Relaxed point defects in Sr8Ga16S31 (P1)

Each is one defect in a periodic cell, named by the atoms that it adds and removes. Nearby atoms may have rearranged, and its site needn't be the most stable one. Unless it was free, the lattice is the bulk crystal's, which may come from another functional.

One interstitial S atom (Ga16S32Sr8, charge +2), relaxed in r2SCAN:
56
Lattice="11.8966 -0.002 -0.0004 -5.7573 10.5288 0.0004 -3.0743 -5.2594 10.5071" pbc="T T T"
Sr 3.048 5.332 0.038
Sr 8.833 5.406 0.017
S -1.022 3.095 0.591
S 4.473 2.729 0.894
S -4.373 7.986 0.871
S 1.559 7.959 0.892
S 10.524 -0.931 2.577
S 4.405 -0.579 2.579
S 7.38 0.694 2.605
S 1.294 1.126 2.592
Ga 3.51 1.531 2.602
Ga 0.14 3.07 2.607
Ga 5.384 3.907 2.628
S 4.54 6.036 2.636
S -1.593 6.393 2.603
Ga 0.601 6.828 2.646
Ga 6.054 7.685 2.597
Ga -2.87 8.309 2.575
Ga 2.593 9.09 2.607
S 7.62 4.32 2.653
S 1.58 4.735 2.695
Ga 8.652 2.402 2.987
S -1.46 2.705 4.255
S 4.46 2.698 4.334
S -4.343 8.009 4.31
S 1.607 7.997 4.355
Sr 0.023 0.001 5.186
Sr -2.911 5.492 5.242
Sr 5.831 0.024 5.256
Sr 3.036 5.336 5.278
S -5.898 5.352 6.099
S 2.923 0.086 6.163
S 0.041 5.348 6.17
S -3.028 0.024 6.29
Ga -2.327 1.825 7.357
Ga -0.549 -3.713 7.829
S 9.043 -3.57 7.82
S -0.179 1.767 7.842
S -3.204 3.746 7.799
Ga -5.54 3.889 7.81
Ga 5.343 -3.728 7.888
S 3.063 -3.482 7.876
S 0.079 -1.562 7.861
S 6.016 -1.586 7.898
Ga -3.616 -1.488 7.927
Ga 2.369 -1.349 7.877
Ga 3.476 1.511 7.872
S 5.773 1.729 7.875
S 2.803 3.649 7.881
Ga 0.539 3.934 7.903
S -5.86 5.354 9.544
S 2.882 0.095 9.586
S 0.077 5.375 9.627
S -3.179 -0.608 10.035
Sr -3.032 -5.213 10.436
Sr 2.829 -5.167 10.46

One interstitial S atom (Ga16S32Sr8, charge +4), relaxed in r2SCAN:
56
Lattice="11.8966 -0.002 -0.0004 -5.7573 10.5288 0.0004 -3.0743 -5.2594 10.5071" pbc="T T T"
S 4.293 2.815 0.949
S 1.441 7.87 0.876
S -4.404 7.982 0.86
S 10.448 -0.909 2.479
S 7.582 4.333 2.549
S 4.344 -0.547 2.638
S 7.255 0.739 2.648
S 1.194 1.132 2.585
Ga 5.315 3.968 2.634
S 1.546 4.723 2.639
S 4.443 6.082 2.599
S -1.665 6.408 2.584
Ga 5.99 7.691 2.562
Ga -2.952 8.364 2.592
Ga 8.289 -1.29 2.709
Ga 3.448 1.547 2.667
Ga 0.501 6.738 2.796
Ga 8.551 2.429 3.036
Ga 0.25 3.052 3.055
S -1.565 2.741 4.32
S -4.44 8.009 4.294
S 1.581 7.985 4.329
S 4.438 2.734 4.351
Sr -0.092 -0.024 5.226
Sr -2.92 5.547 5.166
Sr 5.781 0.024 5.323
Sr 3.092 5.333 5.319
S -3.053 0.017 6.124
S 2.876 0.119 6.107
S 0.05 5.311 6.123
S -5.767 5.247 6.205
S 3.105 -3.484 7.717
Ga 5.388 -3.742 7.827
S 9.071 -3.588 7.845
S 0.109 -1.599 7.81
Ga -3.56 -1.482 7.819
Ga 2.388 -1.352 7.789
S -0.179 1.721 7.813
Ga -0.53 -3.729 7.855
S 6.069 -1.618 7.935
Ga -2.396 1.244 7.905
Ga 3.42 1.483 7.861
S 5.735 1.731 7.866
S 2.763 3.622 7.864
Ga 0.485 3.882 7.879
Ga -5.643 3.878 7.988
S -3.153 3.404 8.416
S -2.971 -0.161 9.606
S 2.944 0.009 9.553
S -5.859 5.406 9.64
S 0.044 5.366 9.597
Sr 2.862 -4.568 10.432
Sr -0.002 0.026 10.379
Sr -6.012 0.233 10.42
Sr 3.059 5.224 10.375
S -3.458 3.097 10.452

One interstitial S atom (Ga16S32Sr8, charge -2), relaxed in r2SCAN:
56
Lattice="11.8966 -0.002 -0.0004 -5.7573 10.5288 0.0004 -3.0743 -5.2594 10.5071" pbc="T T T"
Sr 5.937 0.161 0.03
Sr 11.702 0.178 0.048
Sr 8.938 5.202 0.097
Sr 2.972 5.361 0.076
S 9.49 2.362 0.507
S 4.442 2.758 0.92
S -4.373 7.976 0.893
S 1.54 8.007 0.938
Ga -0.213 3.427 2.096
S 1.195 1.217 2.499
S 10.48 -0.969 2.604
S 4.354 -0.549 2.603
Ga 3.365 1.547 2.585
Ga 8.816 2.374 2.611
S -1.569 6.406 2.649
Ga 6.083 7.675 2.636
Ga -2.878 8.303 2.609
S 7.277 0.716 2.746
Ga 5.353 3.931 2.677
S 7.541 4.332 2.733
S 4.527 6.081 2.685
Ga 0.68 6.769 2.693
Ga 2.505 9.187 2.664
S 1.727 4.803 2.797
S -1.613 2.712 4.27
S 4.356 2.702 4.343
S -4.34 8.029 4.36
S 1.572 8.033 4.408
Sr -0.071 0.242 5.052
Sr -2.925 5.27 5.217
Sr 5.835 0.083 5.266
Sr 3.014 5.378 5.319
S 0.026 5.339 6.105
S -3.071 0.046 6.167
S 2.885 0.103 6.174
S -5.919 5.314 6.195
S 3.057 -3.503 7.848
S 0.064 -1.585 7.841
S 6.013 -1.621 7.824
S -0.23 1.645 7.785
Ga 0.428 3.781 7.755
Ga 5.354 -3.78 7.886
Ga -0.579 -3.728 7.904
S 9.019 -3.498 7.935
Ga -3.604 -1.366 7.889
Ga 2.342 -1.365 7.865
Ga -2.522 1.494 7.854
Ga 3.448 1.512 7.903
S 5.733 1.725 7.935
S -3.194 3.645 7.911
S 2.732 3.633 7.899
Ga -5.477 3.871 7.929
S -0.042 5.141 9.485
S -3.053 0.078 9.603
S 2.88 0.057 9.594
S -5.915 5.356 9.627

One interstitial S atom (Ga16S32Sr8, charge -4), loosely relaxed in r2SCAN:
56
Lattice="11.8966 -0.002 -0.0004 -5.7573 10.5288 0.0004 -3.0743 -5.2594 10.5071" pbc="T T T"
Sr 11.802 0.015 0.11
Sr 5.973 0.252 0.086
Sr 2.954 5.337 0.117
Sr 8.888 5.219 0.152
S -4.429 7.916 0.944
S 1.521 7.942 0.947
S 4.397 2.756 0.965
Ga 9.14 1.912 1.791
Ga -0.561 3.348 2.343
S 1.124 1.265 2.452
S 4.279 -0.527 2.624
Ga 3.304 1.585 2.614
S 10.475 -1.048 2.674
Ga 5.541 3.822 2.686
S 1.55 4.693 2.708
S 4.549 5.927 2.723
S -1.613 6.428 2.66
Ga 0.638 6.725 2.678
Ga 6.024 7.604 2.726
Ga -2.931 8.308 2.664
Ga 2.47 9.142 2.674
S 7.289 0.631 2.768
S 7.729 4.094 2.83
S 4.366 2.687 4.362
S 1.565 7.947 4.412
S -4.377 8.007 4.411
S -1.178 2.909 4.578
Sr -0.074 0.343 5.08
Sr 5.867 0.094 5.232
Sr -2.811 5.207 5.241
Sr 2.9 5.314 5.284
S -3 0.117 6.169
S 2.891 0.103 6.163
S -5.95 5.344 6.204
S 0.039 5.569 6.452
S 2.991 -3.484 7.714
S 6.085 -1.491 7.755
Ga -0.605 -3.7 7.913
S 0.026 -1.546 7.867
Ga 2.317 -1.358 7.88
Ga -3.571 -1.318 7.866
Ga -2.479 1.536 7.899
Ga 3.453 1.533 7.865
S -0.198 1.717 7.927
S 5.74 1.765 7.938
S 2.784 3.665 7.863
Ga -5.482 3.908 7.928
Ga 0.47 3.869 7.873
S 9.004 -3.477 7.983
S -3.195 3.675 7.965
Ga 5.266 -3.576 8.403
S -3.051 0.092 9.618
S 2.832 0.141 9.561
S -5.915 5.379 9.639
S 0.115 5.043 9.75
S 4.654 -2.646 10.46

One interstitial S atom (Ga16S32Sr8, charge +3, atomic moments summing to 0.7 μB), relaxed in r2SCAN:
56
Lattice="11.8966 -0.002 -0.0004 -5.7573 10.5288 0.0004 -3.0743 -5.2594 10.5071" pbc="T T T"
Sr 5.906 0.358 0.013
S 4.407 2.78 0.9
S -4.383 7.994 0.875
S 1.633 7.929 0.977
S 7.651 4.326 2.548
S 10.517 -0.906 2.566
S 4.356 -0.524 2.636
S 1.227 1.165 2.565
Ga 3.484 1.581 2.623
Ga 5.389 3.94 2.608
S 1.554 4.756 2.646
S 4.517 6.05 2.619
S -1.6 6.437 2.611
Ga 6.028 7.693 2.591
Ga -2.908 8.36 2.595
S 7.335 0.693 2.667
Ga 0.586 6.854 2.725
Ga 2.597 9.135 2.714
Ga 8.582 2.405 3.044
Ga 0.273 3.08 3.054
S -1.53 2.746 4.329
S 4.462 2.743 4.328
S -4.386 8.02 4.31
S 1.599 7.992 4.415
Sr -0.069 -0.011 5.244
Sr -2.908 5.562 5.187
Sr 5.797 0.016 5.296
Sr 3.064 5.35 5.293
S -3.047 0.016 6.125
S 2.872 0.061 6.119
S -5.82 5.333 6.128
S 0.022 5.345 6.157
Ga -0.579 -3.683 7.823
S 9.024 -3.589 7.833
S 3.065 -3.527 7.826
S 0.092 -1.566 7.836
Ga -3.58 -1.479 7.804
Ga 2.378 -1.382 7.842
Ga 3.377 1.471 7.841
S -0.212 1.757 7.827
S 5.666 1.755 7.787
S 2.734 3.619 7.845
Ga 5.349 -3.719 7.877
S 6.043 -1.593 7.945
Ga -2.424 1.261 7.911
Ga -5.733 3.917 7.876
Ga 0.458 3.912 7.896
S -3.343 3.362 8.375
S -2.944 -0.194 9.592
S 2.949 0.028 9.564
S -5.92 5.425 9.562
S 0.055 5.382 9.625
S -3.947 2.91 10.27
Sr 0.013 0.085 10.438
Sr -5.935 0.323 10.394
Sr 3.054 5.209 10.385

One interstitial S atom (Ga16S32Sr8, charge -3, atomic moments summing to 0.6 μB), relaxed in r2SCAN:
56
Lattice="11.8966 -0.002 -0.0004 -5.7573 10.5288 0.0004 -3.0743 -5.2594 10.5071" pbc="T T T"
Sr 8.854 5.302 0.049
Sr 6.093 10.496 0.042
Sr 5.994 0.262 0.082
Sr 2.94 5.331 0.101
S -4.424 7.926 0.931
S 1.516 7.944 0.94
S 4.395 2.756 0.962
Ga 9.009 2.221 1.897
S 1.115 1.21 2.482
S 4.283 -0.522 2.61
Ga 3.31 1.589 2.616
Ga -0.506 3.115 2.561
S -1.628 6.412 2.647
Ga 2.492 9.139 2.649
S 10.482 -1.021 2.655
Ga 5.516 3.83 2.682
S 1.445 4.642 2.67
S 4.544 5.939 2.701
Ga 0.61 6.728 2.659
Ga 6.019 7.622 2.701
Ga -2.922 8.304 2.652
S 7.378 0.672 2.76
S 7.715 4.167 2.837
S 4.362 2.691 4.356
S 1.562 7.948 4.378
S -4.376 7.992 4.39
S -1.176 2.851 4.715
Sr 5.888 0.1 5.212
Sr -0.063 0.245 5.165
Sr -2.803 5.23 5.286
Sr 2.888 5.312 5.266
S -2.997 0.111 6.177
S 2.903 0.077 6.152
S -5.94 5.344 6.192
S 0.045 5.561 6.438
S 6.081 -1.495 7.722
S 3.014 -3.49 7.767
Ga 3.443 1.529 7.837
S 2.774 3.658 7.829
Ga -0.604 -3.704 7.9
S 0.04 -1.554 7.868
Ga 2.332 -1.363 7.887
Ga -3.575 -1.33 7.858
Ga -2.487 1.529 7.91
S 5.733 1.768 7.902
Ga -5.477 3.908 7.917
Ga 0.462 3.866 7.872
S 9.005 -3.486 7.966
S -0.207 1.714 7.964
S -3.194 3.669 7.979
Ga 5.302 -3.577 8.383
S -3.072 0.071 9.623
S 2.822 0.156 9.553
S -5.905 5.381 9.629
S 0.129 5.074 9.744
S 4.699 -2.603 10.468

Sr in place of one Ga atom (Ga15S31Sr9, charge +1), loosely relaxed in r2SCAN:
55
Lattice="11.8966 -0.002 -0.0004 -5.7573 10.5288 0.0004 -3.0743 -5.2594 10.5071" pbc="T T T"
Sr 3.065 5.403 0.055
S 4.471 2.727 0.851
S -4.33 7.934 0.927
S 1.612 8.025 0.952
Sr -0.445 3.467 1.874
S 1.214 1.152 2.398
Ga 3.397 1.528 2.526
S 10.559 -0.955 2.62
S 4.398 -0.578 2.582
Ga 5.389 3.879 2.59
S 7.661 4.231 2.556
S -1.506 6.346 2.599
Ga -2.819 8.287 2.621
S 7.329 0.637 2.659
S 1.747 4.8 2.722
S 4.62 6.04 2.67
Ga 0.738 6.795 2.686
Ga 6.116 7.67 2.692
Ga 2.623 9.091 2.704
Ga 8.498 2.313 3.319
S 4.431 2.67 4.279
S -4.268 8.015 4.365
S 1.63 7.995 4.441
S -1.632 2.702 4.453
Sr -0.001 0.181 5.142
Sr 5.823 -0.004 5.273
Sr 3.049 5.342 5.305
Sr -2.905 5.391 5.29
S 2.906 0.063 6.142
S -3.039 0.042 6.24
S -5.888 5.363 6.155
S 0.036 5.359 6.215
S 0.068 -1.553 7.844
Ga 3.428 1.506 7.829
S 5.718 1.771 7.804
S 2.734 3.628 7.85
Ga -0.568 -3.701 7.89
Ga 5.348 -3.725 7.926
S 3.066 -3.499 7.887
Ga -3.571 -1.413 7.906
Ga 2.343 -1.369 7.864
Ga -2.498 1.494 7.92
S -0.225 1.75 7.922
S -3.188 3.627 7.922
Ga -5.463 3.903 7.861
Ga 0.451 3.901 7.941
S 9.029 -3.536 8.012
S 6.042 -1.594 8.001
S 2.897 0.086 9.561
S -5.869 5.35 9.588
S -3.082 -0.011 9.689
S 0.096 5.402 9.679
Sr 5.762 0.314 10.376
Sr 2.826 -5.182 10.476
Sr 3.147 5.07 10.45

Sr in place of one Ga atom (Ga15S31Sr9, charge +3), loosely relaxed in r2SCAN:
55
Lattice="11.8966 -0.002 -0.0004 -5.7573 10.5288 0.0004 -3.0743 -5.2594 10.5071" pbc="T T T"
Sr -2.989 5.603 0.074
S 4.538 2.808 0.776
S -4.587 7.93 0.928
S 1.544 7.985 0.93
S 4.756 -0.368 2.424
S 7.479 0.775 2.526
S 1.393 1.105 2.517
Ga 3.689 1.589 2.504
Ga 5.798 7.585 2.498
Ga 5.438 3.908 2.558
S 1.552 4.742 2.586
S 4.377 5.934 2.565
Ga 2.549 9.124 2.632
S 10.504 -0.927 2.652
S 7.682 4.345 2.652
S -1.633 6.364 2.731
Ga 0.498 6.874 2.663
Ga 8.738 2.427 2.991
Ga 0.395 3.01 3.037
Sr -3.133 8.776 3.271
S -1.392 2.683 4.324
S 4.479 2.785 4.302
S 1.561 8.028 4.369
S -5.111 7.413 4.763
Sr 5.91 0.12 5.194
Sr 2.959 5.439 5.232
Sr -2.796 5.316 5.27
Sr -0.232 0 5.378
S -5.903 5.859 5.872
S 2.858 0.006 6.055
S 0.061 5.396 6.149
S -3.083 0.096 6.198
S 2.766 3.656 7.748
S 3.072 -3.493 7.765
Ga 3.362 1.505 7.799
S 5.684 1.712 7.807
S -0.234 1.803 7.849
S -3.187 3.657 7.834
Ga 5.372 -3.666 7.865
Ga -0.689 -3.587 7.88
S 0.066 -1.514 7.936
Ga 2.365 -1.377 7.856
Ga -3.636 -1.329 7.925
Ga -2.504 1.497 7.921
Ga 0.485 3.935 7.859
S 8.953 -3.478 7.959
S 5.996 -1.525 7.986
Ga -5.37 3.681 8.178
S 2.898 0.089 9.512
S -5.926 5.379 9.47
S -3.083 0.106 9.642
S 0.096 5.404 9.591
Sr 2.923 -5.072 10.375
Sr 3.018 5.12 10.414
Sr -0.071 0.15 10.451

Sr in place of one Ga atom (Ga15S31Sr9, charge -1), loosely relaxed in r2SCAN:
55
Lattice="11.8966 -0.002 -0.0004 -5.7573 10.5288 0.0004 -3.0743 -5.2594 10.5071" pbc="T T T"
Sr 2.989 5.371 0.037
Sr -3.007 5.514 0.1
S 7.067 7.812 0.728
S 4.509 2.837 0.851
S 1.528 8 0.918
S 7.633 0.939 2.53
S 1.342 1.154 2.54
Ga 8.254 -1.278 2.588
S 10.461 -0.914 2.587
S 4.852 -0.205 2.61
Ga 3.586 1.656 2.59
Ga -2.609 2.48 2.553
Ga -0.19 3.034 2.574
Ga 5.517 3.923 2.608
S 7.737 4.3 2.579
S 1.447 4.624 2.629
S 4.418 5.94 2.636
Ga 0.566 6.778 2.64
Ga 5.869 7.628 2.647
S -1.605 6.379 2.664
Sr -3.117 8.807 2.723
S 1.571 8.045 4.326
S 4.478 2.828 4.355
S -1.436 2.718 4.562
S -4.915 7.822 4.596
Sr -0.136 0.058 5.243
Sr 5.986 0.227 5.247
Sr -2.981 5.342 5.197
Sr 2.989 5.384 5.253
S 2.906 0.046 6.097
S -3.039 0.054 6.24
S 0.028 5.394 6.162
S -5.963 5.27 6.259
S 3.064 -3.509 7.804
Ga 2.333 -1.387 7.82
S 2.731 3.634 7.798
Ga -0.6 -3.738 7.926
Ga 5.358 -3.69 7.87
S 0.052 -1.591 7.932
Ga -3.584 -1.369 7.949
Ga -2.512 1.52 7.937
Ga 3.408 1.487 7.851
S 5.699 1.729 7.929
S -0.229 1.756 7.921
S -3.215 3.648 7.916
Ga 0.451 3.9 7.857
S 9.001 -3.513 7.973
S 6.031 -1.559 7.996
Ga -5.502 3.86 7.969
S 2.872 0.023 9.519
S 0.067 5.378 9.593
S -3.074 0.08 9.66
S -5.905 5.343 9.682
Sr 2.894 -5.063 10.473
Sr 3.005 5.207 10.487

Sr in place of one Ga atom (Ga15S31Sr9, charge -3), loosely relaxed in r2SCAN:
55
Lattice="11.8966 -0.002 -0.0004 -5.7573 10.5288 0.0004 -3.0743 -5.2594 10.5071" pbc="T T T"
Sr 5.894 0.115 0.082
Sr -0.145 0.32 0.121
Sr 3.032 5.229 0.093
Sr 8.943 5.229 0.14
S -4.43 7.948 0.835
S 1.562 7.957 0.928
S 4.387 2.627 1.002
Ga 9.14 2.107 2.12
Ga -0.265 3.295 2.093
S 10.455 -1.013 2.582
S 4.332 -0.639 2.641
S 1.213 1.186 2.575
S 7.628 4.171 2.623
S -1.594 6.392 2.622
Ga 5.995 7.597 2.563
Ga -2.958 8.266 2.614
Ga 3.392 1.468 2.691
Ga 5.446 3.823 2.661
S 4.504 5.947 2.656
Ga 0.653 6.754 2.67
Ga 2.456 9.199 2.65
S 7.26 0.69 2.754
S 1.578 4.718 2.78
S -1.477 2.696 4.18
S -4.46 7.881 4.286
S 4.384 2.675 4.411
S 1.565 8.002 4.399
Sr -0.016 0.196 5.092
Sr -2.912 5.14 5.118
Sr 5.881 0.084 5.315
Sr 2.987 5.433 5.307
S 2.938 -0.337 5.98
S -2.954 0.165 6.194
S -5.905 5.313 6.21
S -0.013 5.461 6.161
S 3.034 -3.609 7.835
S 0.094 -1.566 7.839
Ga -0.572 -3.704 7.898
Ga 5.31 -3.647 7.902
Ga 2.394 -1.471 7.864
Ga -3.495 -1.216 7.923
Ga -2.401 1.6 7.906
S -0.056 1.859 7.911
S -3.028 3.75 7.908
Ga -5.351 3.875 7.935
Ga 0.489 4.076 7.93
S 9.053 -3.332 7.954
S 6.091 -1.532 7.984
Sr 3.23 1.606 7.96
S 6.036 1.731 7.977
S 2.722 4.241 7.995
S -2.955 0.189 9.644
S -5.889 5.372 9.617
S -0.034 5.477 9.685
S 2.918 -0.43 9.809

Sr in place of one S atom (Ga16S30Sr9, charge +2), relaxed in r2SCAN:
55
Lattice="11.8966 -0.002 -0.0004 -5.7573 10.5288 0.0004 -3.0743 -5.2594 10.5071" pbc="T T T"
Sr 0.04 0.062 0.038
Sr 5.987 0.104 0.032
Sr 3.027 5.325 0.041
Sr -2.943 5.417 0.049
S 4.528 2.731 0.895
S -4.374 7.965 0.855
S 1.6 7.972 0.911
Ga 9.251 2.321 1.863
Ga -2.882 8.352 2.541
S 10.541 -0.96 2.601
S 4.375 -0.531 2.551
S 1.228 1.237 2.64
Ga 3.444 1.583 2.579
Ga 5.522 3.911 2.574
S 1.425 4.602 2.644
S -1.567 6.459 2.615
Ga 0.675 6.742 2.615
Ga 6.052 7.659 2.597
Ga 2.576 9.155 2.628
S 7.558 0.789 2.708
S 4.574 5.985 2.65
S 7.768 4.233 2.758
Ga -0.275 3.072 3.185
S 4.532 2.675 4.32
S 1.675 7.913 4.341
S -4.339 8.068 4.299
Sr 7.405 2.524 5.138
Sr 0.003 0.036 5.205
Sr 5.648 -0.46 5.253
Sr 3.044 5.298 5.256
Sr -2.802 5.749 5.265
S -3.008 0.086 6.163
S 2.901 0.082 6.199
S -5.834 5.32 6.171
S 0.071 5.351 6.201
S -3.16 3.64 7.678
S -0.167 1.736 7.836
S 5.788 1.747 7.812
Ga -0.534 -3.706 7.896
S 9.078 -3.502 7.91
S 0.12 -1.572 7.872
Ga -3.514 -1.366 7.917
Ga 2.396 -1.337 7.948
Ga -2.429 1.507 7.929
Ga 3.48 1.529 7.886
S 2.817 3.669 7.899
Ga 0.532 3.872 7.916
Ga 5.422 -3.747 7.958
S 3.134 -3.465 7.95
S 6.102 -1.607 8.009
Ga -5.465 3.911 7.973
S -3.017 0.091 9.622
S 2.954 0.112 9.623
S -5.825 5.386 9.637
S 0.117 5.327 9.663

Sr in place of one S atom (Ga16S30Sr9, charge +4), relaxed in r2SCAN:
55
Lattice="11.8966 -0.002 -0.0004 -5.7573 10.5288 0.0004 -3.0743 -5.2594 10.5071" pbc="T T T"
Sr -0.099 10.159 0.021
Sr -0.072 0.072 0.073
Sr 2.892 5.302 0.095
Sr -2.62 5.892 0.181
S 4.517 2.78 0.934
S 1.58 7.926 0.973
S -4.373 8.074 1.116
S 7.724 4.318 2.387
S 7.525 0.868 2.486
Ga 8.288 -1.315 2.622
S 1.213 1.216 2.577
Ga -2.622 2.438 2.563
S 10.495 -0.913 2.663
S 4.371 -0.461 2.703
Ga 3.42 1.629 2.658
Ga -0.188 3.05 2.686
Ga 5.487 3.943 2.707
S 1.401 4.668 2.684
S 4.546 6.019 2.656
Ga 5.972 7.724 2.74
S -1.588 6.516 2.848
Ga 0.63 6.827 2.755
Ga -2.862 8.413 2.822
S 4.436 2.761 4.39
S 1.615 8.079 4.397
S -1.559 2.74 4.574
S -4.335 8.041 4.56
Sr -0.196 0.222 5.218
Sr 5.991 0.155 5.209
Sr -3 5.237 5.256
Sr 2.974 5.442 5.28
S 2.873 0.14 6.075
S -0.001 5.35 6.066
S -3.085 0.036 6.232
S -5.977 5.391 6.165
Ga 2.027 -1.805 6.902
Ga 3.511 1.858 7.323
Ga 5.406 -3.703 7.693
Ga 0.338 3.898 7.818
Ga -0.719 -3.703 7.901
S 3.065 -3.51 7.874
S 0.03 -1.563 7.855
Ga -2.503 1.502 7.883
S -0.222 1.745 7.943
S 5.652 1.776 7.893
S -3.264 3.614 7.866
S 2.655 3.754 7.931
Ga -5.54 3.941 7.862
S 8.9 -3.49 8.004
Ga -3.63 -1.345 7.963
S 5.943 -1.537 8.11
S -0.08 5.414 9.543
S -3.017 0.09 9.65
S -5.993 5.36 9.607
Sr 4.282 -2.623 10.502

Sr in place of one S atom (Ga16S30Sr9, charge -2), loosely relaxed in r2SCAN:
55
Lattice="11.8966 -0.002 -0.0004 -5.7573 10.5288 0.0004 -3.0743 -5.2594 10.5071" pbc="T T T"
Sr 2.957 5.311 0.014
Sr 8.735 4.663 0.253
S 4.385 2.731 0.924
S -4.48 7.85 0.91
S 1.419 7.995 0.854
Ga -0.322 3.216 1.989
Ga 8.926 2.215 2.166
S 4.293 -0.644 2.448
S 10.401 -0.974 2.542
S 1.178 1.149 2.485
Ga 3.351 1.496 2.548
S -1.672 6.391 2.452
S 4.396 6.029 2.641
Ga 0.595 6.713 2.611
Ga 2.403 9.177 2.61
S 7.201 0.669 2.745
Ga 5.317 3.902 2.678
S 1.506 4.681 2.688
Ga 5.924 7.649 2.692
Ga -3.02 8.292 2.669
S 7.481 4.246 2.843
S -1.572 2.679 4.098
S 4.311 2.646 4.332
S 1.489 7.953 4.336
S -4.441 8.055 4.367
Sr -0.009 0.308 5.1
Sr 5.782 0.02 5.223
Sr -2.932 5.134 5.219
Sr 2.974 5.318 5.296
S -5.975 5.633 5.941
S -3.051 0.119 6.141
S 0.071 5.271 6.171
S 3.021 0.14 6.281
Ga -5.948 3.691 7.35
Ga 5.405 -3.753 7.827
Ga -0.544 -3.69 7.812
S 3.123 -3.474 7.754
S 0.097 -1.537 7.815
Ga -2.392 1.608 7.779
S 9.045 -3.434 7.947
S 6.07 -1.59 7.895
Ga -3.543 -1.301 7.861
Ga 2.391 -1.308 7.886
S -0.124 1.733 7.871
S -3.171 3.682 7.91
Ga 0.67 3.853 7.917
S 2.93 3.577 7.962
Ga 4.136 1.347 8.264
S -5.832 5.413 9.526
S -3.116 0.203 9.559
S 0.153 5.379 9.594
S 2.831 -0.16 9.782
Sr -4.851 2.669 10.112
Sr 3.001 -4.834 10.447
Sr -3.009 -5.206 10.463

Sr in place of one S atom (Ga16S30Sr9, charge +3, atomic moments summing to 0.5 μB), relaxed in r2SCAN:
55
Lattice="11.8966 -0.002 -0.0004 -5.7573 10.5288 0.0004 -3.0743 -5.2594 10.5071" pbc="T T T"
Sr 5.983 0.098 0.012
Sr 3.05 5.354 0.015
Sr -2.932 5.484 0.001
S 4.526 2.727 0.887
S -4.365 7.96 0.859
S 1.598 7.981 0.9
Ga 9.229 2.404 2.135
Ga -2.873 8.342 2.544
S 10.558 -0.968 2.598
S 4.383 -0.532 2.56
S 1.223 1.188 2.615
Ga 3.465 1.577 2.569
Ga 5.513 3.893 2.571
S 1.416 4.613 2.626
S -1.58 6.438 2.627
Ga 0.641 6.776 2.596
Ga 6.06 7.651 2.597
Ga 2.604 9.138 2.615
S 7.616 0.814 2.698
S 4.589 5.97 2.655
Ga -0.175 3.01 2.781
S 7.794 4.227 2.774
S 4.514 2.674 4.315
S 1.67 7.914 4.319
S -4.335 8.068 4.297
Sr 7.336 2.533 5.207
Sr 5.626 -0.496 5.295
Sr -0.015 -0.028 5.257
Sr 3.049 5.315 5.276
Sr -2.819 5.788 5.327
S -3.029 0.099 6.164
S 2.888 0.077 6.201
S -5.835 5.321 6.181
S 0.063 5.356 6.2
S -3.169 3.645 7.693
S -0.174 1.747 7.826
S 5.777 1.758 7.806
Ga -0.538 -3.704 7.911
S 9.077 -3.502 7.907
S 0.12 -1.573 7.895
Ga -3.508 -1.364 7.919
Ga -2.433 1.513 7.935
Ga 3.468 1.527 7.881
S 2.809 3.664 7.871
Ga 0.525 3.882 7.913
Ga 5.422 -3.745 7.964
S 3.136 -3.453 7.981
S 6.11 -1.61 8.036
Ga 2.396 -1.331 7.964
Ga -5.473 3.923 7.996
S -3.011 0.091 9.625
S 2.957 0.124 9.63
S 0.12 5.335 9.67
S -5.833 5.393 9.655
Sr -8.794 5.243 10.475

Ga in place of one Sr atom (Ga17S31Sr7, charge +1), relaxed in r2SCAN:
55
Lattice="11.8966 -0.002 -0.0004 -5.7573 10.5288 0.0004 -3.0743 -5.2594 10.5071" pbc="T T T"
S 4.48 2.727 0.879
S -4.383 7.906 0.877
S 1.553 7.975 0.942
S 1.242 1.155 2.52
S 10.526 -0.941 2.572
S 4.358 -0.601 2.574
S 7.347 0.683 2.596
Ga 3.51 1.521 2.56
Ga 5.374 3.909 2.628
S 1.567 4.772 2.646
S 4.505 6.03 2.637
Ga 6.046 7.657 2.601
Ga -2.884 8.234 2.582
Ga 2.595 9.101 2.638
S 7.603 4.332 2.699
S -1.597 6.359 2.711
Ga 0.548 6.885 2.694
Ga 8.564 2.41 3.02
Ga 0.285 3.083 2.987
S -1.499 2.705 4.261
S 4.398 2.695 4.315
S -4.377 8.005 4.322
S 1.619 8.007 4.387
Sr -0.076 -0.019 5.264
Sr 5.843 0.026 5.29
Sr 3.05 5.405 5.332
Sr -2.939 5.465 5.312
S 2.901 0.078 6.144
S -3.035 0.079 6.158
S -5.915 5.344 6.164
S 0.05 5.35 6.158
S -0.204 1.765 7.823
S -3.185 3.646 7.817
S 2.769 3.645 7.831
Ga -0.582 -3.726 7.894
Ga 5.393 -3.701 7.878
S 3.101 -3.483 7.883
S 0.105 -1.593 7.869
S 6.056 -1.577 7.895
Ga -3.569 -1.33 7.917
Ga 2.392 -1.349 7.881
Ga -2.492 1.505 7.889
Ga 3.454 1.504 7.86
S 5.734 1.725 7.877
Ga -5.474 3.86 7.865
Ga 0.487 3.898 7.881
S 9.029 -3.484 7.963
S -3.003 0.094 9.606
S 2.908 0.093 9.58
S -5.888 5.333 9.595
S 0.087 5.373 9.616
Ga 5.709 0.204 10.323
Sr 2.819 -5.209 10.414
Sr -0.046 0.111 10.438
Sr 3.086 5.143 10.398
